Relaxed crystal structures

EuAgIn (Imm2), relaxed in r2SCAN:
{"group": "Imm2", "cell": {"a": 4.91, "b": 7.751, "c": 8.242}, "sites": [["Eu", "2a", 0, 0, 0.54], ["Eu", "2b", 0, 0.5, 0.4445], ["Ag", "4d", 0, 0.2005, 0.1578], ["In", "4d", 0, 0.3072, 0.8284]]}

Ti2Cu5In (P4/mmm), relaxed in r2SCAN:
{"group": "P4/mmm", "cell": {"a": 4.246, "c": 6.09}, "sites": [["In", "1a", 0, 0, 0], ["Cu", "1d", 0.5, 0.5, 0.5], ["Ti", "1c", 0.5, 0.5, 0], ["Ti", "1b", 0, 0, 0.5], ["Cu", "4i", 0, 0.5, 0.2694]]}

Ti2Cu5In (R-3m), relaxed in r2SCAN:
{"group": "R-3m", "cell": {"a": 4.26, "c": 20.984}, "sites": [["In", "3a", 0, 0, 0], ["Cu", "3b", 0, 0, 0.5], ["Cu", "6c", 0, 0, 0.1288], ["Ti", "6c", 0, 0, 0.2475], ["Cu", "6c", 0, 0, 0.381]]}

LiTi2Cu4In (R-3m), relaxed in r2SCAN:
{"group": "R-3m", "cell": {"a": 4.292, "c": 21.124}, "sites": [["In", "3a", 0, 0, 0], ["Li", "3b", 0, 0, 0.5], ["Cu", "6c", 0, 0, 0.1292], ["Ti", "6c", 0, 0, 0.2496], ["Cu", "6c", 0, 0, 0.3815]]}

Hf2Cu5In (R-3m), relaxed in r2SCAN:
{"group": "R-3m", "cell": {"a": 4.384, "c": 21.531}, "sites": [["In", "3a", 0, 0, 0], ["Cu", "3b", 0, 0, 0.5], ["Cu", "6c", 0, 0, 0.1274], ["Hf", "6c", 0, 0, 0.247], ["Cu", "6c", 0, 0, 0.3793]]}

MnCu6In (R-3m), relaxed in r2SCAN:
{"group": "R-3m", "cell": {"a": 4.201, "c": 20.618}, "sites": [["In", "3a", 0, 0, 0], ["Mn", "3b", 0, 0, 0.5], ["Cu", "6c", 0, 0, 0.1274], ["Cu", "6c", 0, 0, 0.2477], ["Cu", "6c", 0, 0, 0.3781]]}

Ti2Cu5In (P4/mmm), relaxed in r2SCAN:
{"group": "P4/mmm", "cell": {"a": 4.274, "c": 6.196}, "sites": [["In", "1a", 0, 0, 0], ["Cu", "1b", 0, 0, 0.5], ["Ti", "1c", 0.5, 0.5, 0], ["Ti", "1d", 0.5, 0.5, 0.5], ["Cu", "4i", 0, 0.5, 0.2727]]}
